Relaxed structures from a DFT study of these cases:
- Sn on In's site with added H near the interface of amorphous Al2O3 on bixbyite In2O3(001)
- Sn on In's site near the interface of amorphous Al2O3 on bixbyite In2O3(001)

They can include metastable forms and reference structures, such as a clean host or a free molecule. Learned potentials proposed many of the starting structures, and made any amorphous part.

A periodic cell (Al44In47O138Sn, charge +1), relaxed in HSE06:
230
Lattice="10.1571 0 0 0 10.1571 0 0 0 26.5713" pbc="T T T"
O 9.585 3.231 -0.001
O 6.444 3.997 0.174
O 1.95 4.499 0.272
O 3.871 9.494 0.362
In 2.681 7.787 0.956
In 7.87 2.693 1.124
In 0.085 4.957 1.09
In 0.213 9.845 1.08
In 2.713 2.792 1.248
In 7.614 7.764 1.151
In 5.293 0.578 1.251
In 5.358 5.439 1.274
O 9.312 1.246 2.11
O 1.195 6.434 2.148
O 6.316 9.099 2.14
O 4.194 4.05 2.249
O 4.008 6.799 2.334
O 1.714 9.174 2.422
O 8.741 4.135 2.49
O 6.799 6.349 2.534
O 9.076 8.669 2.482
O 3.666 1.345 2.559
O 6.499 1.734 2.636
O 1.375 3.633 2.692
In 7.825 0.129 3.331
In 2.653 5.248 3.317
In 9.98 2.676 3.685
In 0.483 7.763 3.652
In 5.524 7.768 3.669
In 4.916 2.683 3.768
In 2.667 0.158 3.995
In 7.795 5.227 4.064
O 1.35 1.702 4.844
O 6.443 3.683 4.84
O 9.113 6.808 4.816
O 4.012 8.728 4.766
O 8.748 1.274 4.879
O 3.659 4.141 4.92
O 1.733 6.359 4.886
O 6.794 9.192 4.865
O 6.324 6.44 5.242
O 1.258 9.111 5.215
O 4.102 1.337 5.287
O 9.206 4.035 5.267
In 0.157 0.497 6.221
In 2.687 2.706 6.224
In 7.78 2.696 6.229
In 5.223 4.901 6.238
In 0.163 5.586 6.22
In 2.678 7.777 6.212
In 7.759 7.779 6.209
In 5.233 9.966 6.207
O 6.346 1.357 7.189
O 1.269 4.051 7.217
O 4.104 6.438 7.209
O 9.186 9.124 7.183
O 1.716 1.286 7.591
O 6.8 4.121 7.574
O 8.737 6.365 7.571
O 1.343 6.816 7.649
O 6.418 8.746 7.636
O 3.652 9.2 7.551
O 9.116 1.733 7.654
O 4.027 3.666 7.68
In 7.76 0.165 8.397
In 2.686 5.244 8.426
In 4.872 7.79 8.747
In 9.96 7.789 8.749
In 0.499 2.705 8.76
In 5.571 2.698 8.763
In 2.684 0.165 9.095
In 7.774 5.245 9.093
O 6.791 1.278 9.944
O 4.021 1.728 9.934
O 9.123 3.666 9.916
O 6.417 6.82 9.877
O 1.335 8.761 9.89
O 8.734 9.216 9.938
O 1.714 4.13 9.984
O 3.64 6.381 9.967
O 6.373 4.061 10.313
O 9.199 6.436 10.341
O 4.095 9.15 10.318
O 1.254 1.366 10.357
In 5.2 0.525 11.309
In 2.673 2.682 11.33
In 7.768 2.703 11.27
In 0.154 4.889 11.292
In 5.245 5.594 11.268
In 2.697 7.823 11.287
In 7.75 7.794 11.267
In 0.13 10.002 11.29
O 4.123 4.036 12.171
O 6.303 9.119 12.224
O 1.253 6.429 12.343
O 9.173 1.395 12.37
O 6.415 1.801 12.637
O 6.864 6.315 12.647
O 9.108 8.781 12.639
O 1.332 3.661 12.745
O 8.704 4.169 12.695
O 4.068 6.866 12.678
O 1.693 9.185 12.652
O 3.609 1.307 12.838
In 7.687 0.133 13.415
In 2.743 5.275 13.38
In 4.893 2.721 13.837
In 0.414 7.749 13.774
In 9.998 2.716 13.912
In 5.526 7.78 13.901
Sn 7.867 5.302 14.156
In 2.561 0.058 14.276
O 3.869 4.287 14.811
O 8.874 6.938 14.794
O 6.996 8.952 14.864
O 6.76 3.593 15.047
O 4.179 9.05 14.971
O 1.039 1.394 15.063
O 8.668 1.137 15.187
O 5.771 1.278 15.214
O 6.237 6.099 15.21
O 2.13 6.276 15.234
O 9.315 4.243 15.274
O 1.089 8.887 15.42
Al 7.241 1.993 15.782
Al 7.986 8.046 15.943
Al 4.766 0.139 16.087
Al 10.133 0.157 16.084
O 3.312 1.141 16.226
Al 6.027 4.713 16.268
Al 3.032 4.909 16.276
O 1.566 3.846 16.351
Al 1.899 2.075 16.719
Al 0.038 4.769 16.71
Al 1.654 7.275 16.668
O 9.128 9.037 16.892
O 4.625 4.081 17.116
O 0.075 6.497 17.151
O 7.045 7.575 17.342
O 7.458 4.858 17.391
O 0.624 1.058 17.519
O 7.282 2.063 17.541
O 2.817 6.089 17.628
O 5.571 9.887 17.57
O 1.446 8.475 18.016
O 9.754 3.917 18.282
O 2.434 2.789 18.428
Al 7.989 3.449 18.428
Al 7.584 6.306 18.408
Al 9.848 8.142 18.361
Al 4.158 3.198 18.568
Al 5.842 8.285 18.579
Al 6.488 0.811 18.717
O 4.124 7.977 18.945
Al 0.749 0.705 19.269
Al 1.086 3.592 19.342
Al 2.593 8.708 19.343
O 4.987 1.8 19.364
Al 3.32 6.199 19.4
O 6.205 6.594 19.397
O 8.899 6.95 19.438
O 6.809 9.405 19.588
O 9.723 9.543 19.587
O 2.447 0.261 19.749
O 6.923 3.915 19.719
O 4.274 4.561 19.657
O 7.7 1.453 20.017
O 0.291 2.199 20.151
O 1.861 4.902 20.21
O 2.106 7.332 20.305
Al 5.939 5.328 20.606
Al 8.228 9.84 20.654
Al 3.931 1.014 20.78
Al 6.495 2.577 20.924
O 4.285 6.266 21.208
Al 8.571 6.79 21.258
Al 3.705 4.241 21.424
O 3.1 2.484 21.499
Al 9.277 2.275 21.572
Al 1.668 6.169 21.643
O 5.537 1.238 21.731
O 7.313 5.684 21.729
O 5.456 3.953 21.789
O 7.899 8.38 21.79
O 3.738 9.508 21.772
O 9.183 0.542 22.002
O 10.058 6.125 21.999
O 7.768 2.954 22.103
Al 3.992 7.724 22.197
O 0.156 3.401 22.492
O 2.488 4.681 22.657
Al 1.831 2.869 22.813
O 1.499 0.986 22.945
O 2.408 7.356 22.866
Al 6.952 4.245 23.094
Al 2.942 0.009 23.208
Al 6.947 8.315 23.341
Al 0.011 0.093 23.403
Al 9.977 4.966 23.404
Al 5.735 1.205 23.481
O 5.231 7.745 23.48
O 0.126 8.592 23.963
O 6.909 10.042 23.978
O 4.115 0.938 24.124
O 6.17 2.746 24.17
O 8.447 4.7 24.164
O 6.14 5.404 24.177
O 7.962 7.416 24.439
Al 1.771 7.715 24.548
O 1.649 3.173 24.591
O 0.879 5.884 24.558
O 2.512 9.363 24.661
O 9.496 1.074 24.778
Al 4.84 6.359 24.902
Al 2.329 4.879 25.17
Al 7.509 5.842 25.246
O 4.11 4.595 25.288
Al 7.934 0.366 25.379
Al 9.464 7.806 25.406
O 3.148 6.822 25.467
Al 0.474 2.27 25.58
Al 5.267 3.279 25.584
Al 3.233 0.488 25.758
O 6.036 6.727 26.298
O 0.893 8.093 26.335
O 8.626 9.171 26.324
O 4.218 2.016 26.44
O 1.593 1.187 26.535
O 6.951 1.173 26.53
O 8.801 6.365 26.542

A periodic cell (Al44In47O138Sn, net moment 1 μB), relaxed in HSE06:
230
Lattice="10.1571 0 0 0 10.1571 0 0 0 26.5713" pbc="T T T"
O 6.448 4.003 0.158
O 1.946 4.49 0.258
O 3.873 9.489 0.351
In 2.677 7.784 0.96
In 7.869 2.693 1.121
In 0.089 4.949 1.097
In 0.212 9.845 1.081
In 5.292 0.574 1.25
In 2.715 2.791 1.249
In 7.62 7.762 1.154
In 5.363 5.44 1.277
O 9.311 1.248 2.097
O 1.199 6.437 2.138
O 6.317 9.097 2.13
O 4.197 4.046 2.238
O 4.011 6.797 2.324
O 1.717 9.174 2.409
O 3.666 1.343 2.548
O 8.739 4.135 2.479
O 6.804 6.348 2.525
O 9.081 8.67 2.472
O 6.5 1.735 2.623
O 1.37 3.639 2.68
In 7.826 0.13 3.332
In 2.658 5.249 3.321
In 9.981 2.676 3.688
In 0.485 7.761 3.653
In 5.525 7.768 3.672
In 4.919 2.682 3.768
In 2.669 0.157 3.995
In 7.797 5.227 4.065
O 1.354 1.703 4.832
O 6.447 3.682 4.831
O 9.112 6.809 4.806
O 4.009 8.729 4.756
O 8.751 1.274 4.87
O 3.662 4.14 4.91
O 1.733 6.36 4.879
O 6.794 9.192 4.856
O 6.325 6.44 5.232
O 1.257 9.112 5.204
O 4.104 1.337 5.277
O 9.21 4.035 5.257
In 0.16 0.497 6.222
In 2.689 2.706 6.225
In 7.782 2.698 6.23
In 5.225 4.904 6.239
In 0.164 5.586 6.222
In 2.679 7.78 6.213
In 7.761 7.78 6.209
In 5.234 9.969 6.209
O 6.346 1.359 7.188
O 1.271 4.05 7.213
O 4.106 6.441 7.204
O 9.189 9.124 7.181
O 3.654 9.203 7.546
O 1.718 1.285 7.585
O 9.117 1.734 7.647
O 6.802 4.124 7.569
O 8.74 6.364 7.563
O 1.347 6.817 7.646
O 6.421 8.748 7.629
O 4.028 3.667 7.674
In 7.762 0.166 8.398
In 2.689 5.245 8.428
In 4.876 7.791 8.746
In 9.964 7.79 8.75
In 0.499 2.707 8.76
In 5.571 2.7 8.765
In 2.686 0.167 9.094
In 7.778 5.246 9.091
O 6.793 1.277 9.947
O 4.022 1.73 9.939
O 9.125 3.669 9.917
O 6.421 6.82 9.876
O 1.338 8.764 9.893
O 8.736 9.22 9.941
O 1.718 4.133 9.989
O 3.645 6.379 9.971
O 6.375 4.06 10.315
O 9.202 6.44 10.341
O 4.099 9.15 10.317
O 1.256 1.37 10.356
In 5.204 0.524 11.307
In 2.675 2.684 11.332
In 7.772 2.703 11.271
In 0.159 4.895 11.291
In 5.248 5.594 11.266
In 2.698 7.823 11.286
In 7.751 7.797 11.264
In 0.131 10.007 11.288
O 4.13 4.036 12.182
O 6.3 9.118 12.234
O 9.18 1.398 12.383
O 1.255 6.431 12.354
O 6.423 1.8 12.647
O 9.104 8.784 12.646
O 8.712 4.171 12.704
O 6.866 6.321 12.655
O 4.068 6.87 12.685
O 1.69 9.188 12.661
O 1.345 3.664 12.76
O 3.612 1.31 12.852
In 7.69 0.134 13.415
In 2.75 5.278 13.382
In 4.9 2.728 13.832
In 0.41 7.754 13.77
In 10.005 2.72 13.911
In 5.526 7.787 13.899
Sn 7.872 5.31 14.157
In 2.564 0.06 14.274
O 3.893 4.308 14.826
O 8.877 6.944 14.814
O 6.99 8.963 14.876
O 4.173 9.05 14.989
O 1.044 1.394 15.078
O 6.767 3.594 15.057
O 8.671 1.131 15.206
O 5.767 1.286 15.231
O 6.243 6.111 15.221
O 2.13 6.272 15.248
O 9.322 4.246 15.286
O 1.091 8.879 15.435
Al 7.244 1.992 15.787
Al 7.98 8.051 15.946
Al 4.764 0.143 16.096
Al 10.129 0.158 16.089
O 3.315 1.144 16.256
Al 6.014 4.714 16.256
Al 3.035 4.921 16.28
O 1.576 3.85 16.37
Al 1.897 2.073 16.724
Al 0.048 4.778 16.713
Al 1.655 7.294 16.661
O 9.126 9.036 16.903
O 4.626 4.083 17.13
O 0.084 6.504 17.168
O 7.445 4.864 17.395
O 7.04 7.586 17.352
O 0.619 1.059 17.528
O 7.287 2.061 17.55
O 2.825 6.101 17.636
O 5.568 9.891 17.581
O 1.448 8.483 18.024
O 9.751 3.925 18.286
O 2.431 2.783 18.443
Al 7.984 3.462 18.419
Al 7.576 6.311 18.407
Al 9.85 8.134 18.36
Al 4.154 3.194 18.569
Al 5.839 8.289 18.583
Al 6.493 0.811 18.721
O 4.126 7.983 18.962
Al 0.747 0.7 19.271
Al 1.081 3.59 19.342
O 4.99 1.802 19.372
Al 3.317 6.199 19.402
O 6.199 6.593 19.402
O 8.893 6.947 19.44
Al 2.591 8.709 19.351
O 6.808 9.404 19.595
O 9.724 9.536 19.595
O 6.922 3.908 19.721
O 4.27 4.557 19.662
O 2.445 0.262 19.758
O 7.701 1.445 20.03
O 0.286 2.196 20.151
O 1.854 4.902 20.21
O 2.104 7.33 20.31
Al 5.937 5.321 20.604
Al 8.228 9.834 20.657
Al 3.928 1.013 20.781
Al 6.49 2.571 20.923
O 4.281 6.26 21.212
Al 8.566 6.785 21.257
Al 3.703 4.24 21.425
O 3.098 2.483 21.501
Al 9.266 2.268 21.565
Al 1.662 6.165 21.643
O 5.532 1.233 21.734
O 7.31 5.678 21.726
O 5.453 3.949 21.789
O 7.896 8.374 21.791
O 3.735 9.504 21.771
O 9.18 0.538 22.004
O 10.052 6.12 21.997
O 7.761 2.948 22.105
Al 3.986 7.721 22.196
O 0.148 3.396 22.485
O 2.481 4.678 22.653
Al 1.823 2.865 22.807
O 1.497 0.981 22.937
O 2.402 7.354 22.865
Al 6.947 4.241 23.094
Al 2.939 0.005 23.206
Al 6.943 8.31 23.341
Al 0.01 0.089 23.402
Al 9.97 4.959 23.402
Al 5.733 1.2 23.482
O 5.227 7.745 23.475
O 0.12 8.588 23.955
O 6.908 10.038 23.975
O 4.112 0.931 24.121
O 6.165 2.744 24.166
O 8.44 4.695 24.161
O 6.136 5.404 24.167
O 7.958 7.408 24.433
O 0.873 5.877 24.549
O 1.645 3.168 24.581
Al 1.766 7.712 24.55
O 2.506 9.361 24.657
O 9.496 1.073 24.773
Al 4.835 6.35 24.899
Al 2.326 4.876 25.161
Al 7.5 5.836 25.249
O 4.105 4.586 25.269
Al 7.934 0.365 25.377
Al 9.459 7.799 25.402
O 3.143 6.813 25.456
Al 0.474 2.269 25.579
Al 5.265 3.276 25.582
Al 3.23 0.486 25.756
O 6.03 6.721 26.287
O 0.892 8.083 26.32
O 8.625 9.168 26.314
O 4.217 2.014 26.432
O 1.594 1.185 26.524
O 6.946 1.177 26.517
O 8.797 6.363 26.535
O 9.582 3.232 26.56

A periodic cell (Al44HIn47O138Sn, charge +2), relaxed in r2SCAN:
231
Lattice="10.1571 0 0 0 10.1571 0 0 0 26.5713" pbc="T T T"
O 6.509 4.057 0.107
O 1.98 4.529 0.293
O 3.893 9.491 0.341
In 2.692 7.791 0.952
In 7.89 2.714 1.11
In 0.095 4.978 1.089
In 7.615 7.772 1.142
In 0.225 9.85 1.063
In 5.306 0.589 1.242
In 2.719 2.792 1.243
In 5.364 5.448 1.262
O 9.326 1.259 2.09
O 1.211 6.455 2.14
O 6.321 9.114 2.133
O 4.218 4.046 2.23
O 4.019 6.807 2.335
O 1.731 9.186 2.41
O 3.678 1.348 2.546
O 8.75 4.149 2.482
O 6.807 6.356 2.527
O 9.085 8.677 2.467
O 6.519 1.76 2.62
O 1.385 3.645 2.689
In 7.836 0.138 3.315
In 2.668 5.26 3.306
In 0.49 7.778 3.643
In 9.985 2.686 3.674
In 5.527 7.775 3.66
In 4.931 2.689 3.758
In 2.673 0.167 3.984
In 7.802 5.238 4.055
O 1.355 1.713 4.832
O 6.451 3.693 4.833
O 9.118 6.823 4.806
O 4.014 8.736 4.76
O 8.75 1.28 4.871
O 3.665 4.155 4.908
O 1.741 6.365 4.883
O 6.802 9.208 4.856
O 6.327 6.453 5.24
O 1.26 9.12 5.211
O 4.107 1.349 5.28
O 9.216 4.043 5.263
In 0.16 0.507 6.208
In 2.69 2.72 6.208
In 7.785 2.706 6.216
In 5.227 4.912 6.227
In 0.17 5.598 6.207
In 2.681 7.786 6.202
In 7.764 7.792 6.194
In 5.238 9.975 6.191
O 6.343 1.369 7.183
O 1.271 4.062 7.213
O 4.109 6.448 7.208
O 9.191 9.134 7.176
O 3.654 9.212 7.545
O 1.719 1.298 7.581
O 6.802 4.13 7.569
O 8.742 6.374 7.561
O 6.423 8.754 7.631
O 9.114 1.746 7.652
O 4.026 3.672 7.677
O 1.353 6.828 7.655
In 7.757 0.178 8.379
In 2.692 5.252 8.418
In 0.501 2.719 8.741
In 4.873 7.802 8.731
In 9.959 7.8 8.735
In 5.572 2.705 8.75
In 2.684 0.175 9.076
In 7.776 5.255 9.075
O 6.79 1.279 9.949
O 4.02 1.738 9.934
O 9.126 3.675 9.909
O 6.415 6.833 9.867
O 1.328 8.78 9.886
O 8.723 9.234 9.931
O 1.73 4.139 9.993
O 3.645 6.38 9.979
O 1.247 1.383 10.348
O 6.375 4.069 10.313
O 9.186 6.455 10.341
O 4.096 9.158 10.318
In 5.257 5.606 11.25
In 7.733 7.817 11.244
In 5.199 0.535 11.303
In 2.67 2.672 11.32
In 7.768 2.71 11.26
In 0.148 4.902 11.267
In 2.691 7.837 11.267
In 0.112 10.029 11.261
O 4.159 4.02 12.178
O 6.278 9.12 12.241
O 1.254 6.446 12.29
O 9.172 1.408 12.377
O 6.417 1.816 12.647
O 9.076 8.813 12.625
O 8.708 4.174 12.7
O 6.851 6.337 12.655
O 4.051 6.873 12.698
O 1.683 9.216 12.653
O 1.337 3.663 12.754
O 3.603 1.324 12.859
In 2.761 5.251 13.276
In 7.666 0.144 13.419
In 0.393 7.812 13.716
In 4.9 2.744 13.846
In 9.991 2.712 13.913
In 5.529 7.78 13.906
Sn 7.875 5.325 14.146
In 2.56 0.075 14.281
O 3.808 4.361 14.829
O 8.881 6.971 14.791
O 6.978 8.966 14.897
H 0.936 5.696 15.019
O 1.7 6.301 15.039
O 4.138 9.001 15.003
O 1.031 1.397 15.096
O 6.781 3.576 15.065
O 8.666 1.131 15.204
O 5.742 1.256 15.203
O 6.254 6.08 15.243
O 9.391 4.315 15.262
O 1.089 8.878 15.46
Al 7.217 1.959 15.781
Al 7.983 8.048 15.959
Al 4.754 0.106 16.095
Al 10.117 0.155 16.113
O 3.31 1.135 16.25
Al 6.109 4.696 16.318
O 1.546 3.852 16.392
Al 3.117 4.72 16.406
Al 1.881 2.046 16.742
Al 1.562 7.321 16.674
Al 10.112 4.711 16.831
O 9.119 9.034 16.927
O 4.68 4.01 17.135
O 0.051 6.454 17.193
O 7.54 4.806 17.427
O 7.067 7.537 17.359
O 7.238 2.035 17.529
O 2.83 6.129 17.458
O 0.608 1.05 17.556
O 5.572 9.846 17.568
O 1.414 8.467 18.051
O 2.455 2.792 18.425
O 9.741 3.826 18.354
Al 7.613 6.272 18.437
Al 9.816 8.158 18.423
Al 7.978 3.334 18.52
Al 4.188 3.15 18.614
Al 5.849 8.251 18.584
Al 6.479 0.781 18.708
O 4.115 7.933 18.908
Al 0.751 0.685 19.309
Al 2.607 8.707 19.346
O 4.986 1.749 19.37
Al 1.103 3.558 19.384
Al 3.288 6.189 19.372
O 6.211 6.577 19.395
O 8.905 6.945 19.475
O 4.244 4.561 19.645
O 6.804 9.398 19.606
O 9.71 9.544 19.631
O 2.461 0.258 19.745
O 6.862 3.913 19.718
O 7.714 1.497 19.953
O 1.828 4.949 20.139
O 0.333 2.172 20.21
O 2.116 7.336 20.304
Al 5.943 5.342 20.629
Al 8.213 9.84 20.686
Al 3.953 0.992 20.797
Al 6.508 2.577 20.94
O 4.308 6.261 21.216
Al 8.581 6.792 21.297
Al 3.739 4.244 21.443
O 3.124 2.484 21.489
Al 9.315 2.281 21.625
Al 1.665 6.175 21.643
O 5.576 1.22 21.731
O 7.324 5.677 21.737
O 5.467 3.946 21.798
O 7.894 8.379 21.809
O 3.752 9.5 21.763
O 9.158 0.549 22.021
O 10.065 6.122 22.019
O 7.794 2.968 22.088
Al 4.006 7.716 22.207
O 0.181 3.409 22.524
O 2.483 4.688 22.612
Al 1.859 2.868 22.823
O 1.5 0.981 22.921
O 2.412 7.361 22.863
Al 6.969 4.241 23.108
Al 2.939 10.153 23.202
Al 0.015 0.082 23.406
Al 9.982 4.968 23.432
Al 6.954 8.303 23.37
Al 5.749 1.19 23.49
O 5.231 7.751 23.497
O 0.122 8.579 23.949
O 6.92 10.033 23.989
O 4.115 0.94 24.103
O 6.189 2.742 24.154
O 8.453 4.674 24.181
O 6.144 5.406 24.167
O 7.969 7.376 24.442
O 1.696 3.175 24.599
O 0.89 5.881 24.57
Al 1.771 7.716 24.551
O 2.507 9.366 24.66
O 9.514 1.08 24.773
Al 4.851 6.371 24.898
Al 2.351 4.897 25.197
O 4.127 4.598 25.283
Al 7.502 5.795 25.285
Al 7.949 0.376 25.381
Al 9.462 7.789 25.403
O 3.153 6.821 25.457
Al 0.496 2.276 25.575
Al 5.292 3.287 25.572
Al 3.246 0.493 25.75
O 6.038 6.749 26.293
O 0.895 8.087 26.322
O 8.629 9.169 26.308
O 4.242 2.026 26.425
O 1.614 1.189 26.525
O 6.959 1.202 26.512
O 9.614 3.249 26.555
O 8.81 6.355 26.551

A periodic cell (Al44HIn47O138Sn, charge +2), relaxed in r2SCAN:
231
Lattice="10.1571 0 0 0 10.1571 0 0 0 26.5713" pbc="T T T"
O 6.509 4.047 0.11
O 1.972 4.533 0.274
O 3.884 9.483 0.335
In 2.684 7.784 0.945
In 7.88 2.703 1.111
In 0.089 4.97 1.079
In 7.604 7.764 1.135
In 0.216 9.844 1.059
In 5.294 0.581 1.24
In 2.71 2.795 1.227
In 5.35 5.437 1.25
O 9.314 1.249 2.092
O 1.199 6.449 2.136
O 6.31 9.105 2.131
O 4.206 4.04 2.228
O 4.006 6.798 2.327
O 1.719 9.176 2.407
O 3.663 1.343 2.54
O 8.741 4.141 2.481
O 6.791 6.348 2.522
O 9.072 8.669 2.464
O 6.505 1.751 2.621
O 1.373 3.637 2.678
In 7.823 0.128 3.312
In 2.654 5.253 3.298
In 0.474 7.768 3.638
In 9.972 2.68 3.668
In 5.512 7.766 3.652
In 4.912 2.68 3.753
In 2.656 0.161 3.977
In 7.783 5.229 4.048
O 1.336 1.706 4.831
O 6.431 3.685 4.832
O 9.1 6.814 4.805
O 3.997 8.727 4.754
O 8.733 1.272 4.872
O 3.644 4.145 4.906
O 1.723 6.354 4.878
O 6.784 9.199 4.853
O 6.307 6.444 5.237
O 1.241 9.112 5.207
O 4.086 1.341 5.278
O 9.195 4.032 5.261
In 0.14 0.497 6.205
In 2.667 2.71 6.205
In 7.765 2.697 6.212
In 5.205 4.904 6.222
In 0.148 5.586 6.199
In 2.661 7.778 6.193
In 7.742 7.781 6.19
In 5.217 9.964 6.184
O 6.322 1.359 7.178
O 1.242 4.048 7.214
O 4.085 6.438 7.202
O 9.171 9.124 7.176
O 3.63 9.204 7.54
O 1.693 1.287 7.584
O 6.779 4.117 7.57
O 8.717 6.361 7.564
O 1.327 6.818 7.644
O 6.401 8.744 7.628
O 9.088 1.737 7.657
O 3.999 3.666 7.674
In 7.735 0.165 8.375
In 2.66 5.242 8.408
In 0.474 2.703 8.748
In 5.543 2.691 8.74
In 4.845 7.795 8.723
In 9.935 7.781 8.727
In 2.659 0.162 9.076
In 7.747 5.244 9.077
O 6.758 1.261 9.944
O 3.992 1.73 9.924
O 9.097 3.661 9.933
O 6.382 6.82 9.862
O 1.308 8.749 9.883
O 8.701 9.214 9.929
O 1.693 4.131 9.991
O 3.6 6.377 9.965
O 6.343 4.059 10.314
O 4.069 9.143 10.315
O 1.223 1.361 10.359
O 9.163 6.434 10.35
In 7.726 2.693 11.248
In 5.194 5.592 11.229
In 7.708 7.808 11.234
In 5.166 0.522 11.295
In 2.645 2.674 11.314
In 0.128 4.888 11.28
In 2.667 7.82 11.278
In 0.103 9.975 11.261
O 4.099 4.027 12.165
O 6.253 9.111 12.239
O 9.124 1.354 12.323
O 1.218 6.415 12.347
O 6.392 1.81 12.648
O 6.798 6.336 12.618
O 9.068 8.763 12.645
O 4.032 6.867 12.687
O 1.664 9.184 12.659
O 3.58 1.289 12.832
O 1.291 3.642 12.764
O 8.693 4.14 12.768
In 7.644 0.113 13.41
In 2.729 5.266 13.364
In 9.986 2.576 13.839
In 4.852 2.71 13.828
In 0.394 7.757 13.769
In 5.482 7.791 13.91
Sn 7.76 5.346 14.092
In 2.558 0.05 14.282
O 3.787 4.221 14.807
H 0.102 4.895 14.82
O 8.85 6.905 14.812
O 6.981 8.942 14.893
O 4.156 9.034 15.015
O 1.052 1.392 15.093
O 6.892 3.62 15.084
O 8.686 1.158 15.164
O 5.759 1.282 15.199
O 6.185 6.071 15.231
O 2.053 6.24 15.223
O 9.552 4.391 15.267
O 1.092 8.872 15.436
Al 7.237 1.978 15.763
Al 7.984 8.041 15.973
Al 4.77 0.137 16.109
Al 10.154 0.145 16.119
O 3.322 1.142 16.26
Al 3.051 4.905 16.285
Al 6.143 4.704 16.354
O 1.573 3.864 16.469
Al 1.679 7.301 16.661
Al 1.921 2.08 16.777
O 9.133 9.034 16.914
Al 0.07 4.774 16.956
O 4.68 4.088 17.107
O 0.106 6.516 17.225
O 7.608 4.812 17.423
O 7.073 7.525 17.371
O 7.261 2.072 17.498
O 0.624 1.066 17.55
O 2.86 6.123 17.606
O 5.617 9.876 17.567
O 1.473 8.508 18.008
O 9.789 3.857 18.425
Al 9.882 8.114 18.389
O 2.485 2.767 18.477
Al 7.613 6.256 18.468
Al 4.204 3.215 18.572
Al 8.02 3.296 18.59
Al 5.891 8.293 18.605
Al 6.513 0.837 18.692
O 4.163 7.992 18.951
Al 0.781 0.678 19.298
Al 2.624 8.711 19.342
O 5.024 1.813 19.355
Al 1.158 3.532 19.449
Al 3.368 6.225 19.396
O 6.236 6.631 19.441
O 8.927 6.936 19.475
O 4.287 4.589 19.649
O 6.859 9.47 19.606
O 9.755 9.518 19.615
O 2.486 0.261 19.745
O 6.886 3.997 19.716
O 7.772 1.64 19.873
O 0.356 2.142 20.224
O 1.902 4.88 20.268
O 2.106 7.318 20.272
Al 5.939 5.366 20.647
Al 8.278 9.787 20.682
Al 3.965 1.015 20.776
Al 6.496 2.627 20.914
O 4.303 6.293 21.213
Al 8.595 6.771 21.292
Al 3.702 4.25 21.427
O 3.12 2.483 21.496
Al 9.306 2.284 21.605
O 5.597 1.237 21.7
Al 1.683 6.179 21.654
O 5.452 3.963 21.796
O 7.323 5.686 21.764
O 7.918 8.362 21.802
O 3.766 9.515 21.764
O 9.146 0.548 22.004
O 10.078 6.114 22.016
O 7.788 2.976 22.078
Al 4.013 7.74 22.215
O 0.185 3.41 22.51
O 2.524 4.688 22.7
Al 1.861 2.867 22.836
O 1.489 0.982 22.919
O 2.412 7.38 22.851
Al 6.965 4.239 23.11
Al 2.938 0.012 23.19
Al 0.007 0.085 23.4
Al 9.981 4.964 23.43
Al 6.964 8.293 23.362
Al 5.753 1.193 23.464
O 5.242 7.748 23.497
O 0.118 8.583 23.944
O 6.921 10.028 23.971
O 4.119 0.948 24.09
O 6.191 2.737 24.15
O 8.454 4.666 24.182
O 6.142 5.397 24.176
O 7.972 7.367 24.439
Al 1.771 7.722 24.543
O 1.679 3.163 24.607
O 0.879 5.891 24.567
O 2.511 9.371 24.646
O 9.5 1.077 24.765
Al 4.852 6.367 24.9
Al 2.354 4.893 25.167
O 4.133 4.597 25.319
Al 7.505 5.788 25.284
Al 7.938 0.367 25.375
O 3.152 6.822 25.438
Al 9.464 7.78 25.398
Al 0.483 2.264 25.576
Al 5.295 3.277 25.571
Al 3.245 0.49 25.742
O 6.039 6.748 26.294
O 0.896 8.089 26.315
O 8.625 9.162 26.302
O 4.237 2.017 26.421
O 1.605 1.18 26.522
O 6.949 1.19 26.51
O 9.604 3.235 26.56
O 8.808 6.349 26.551
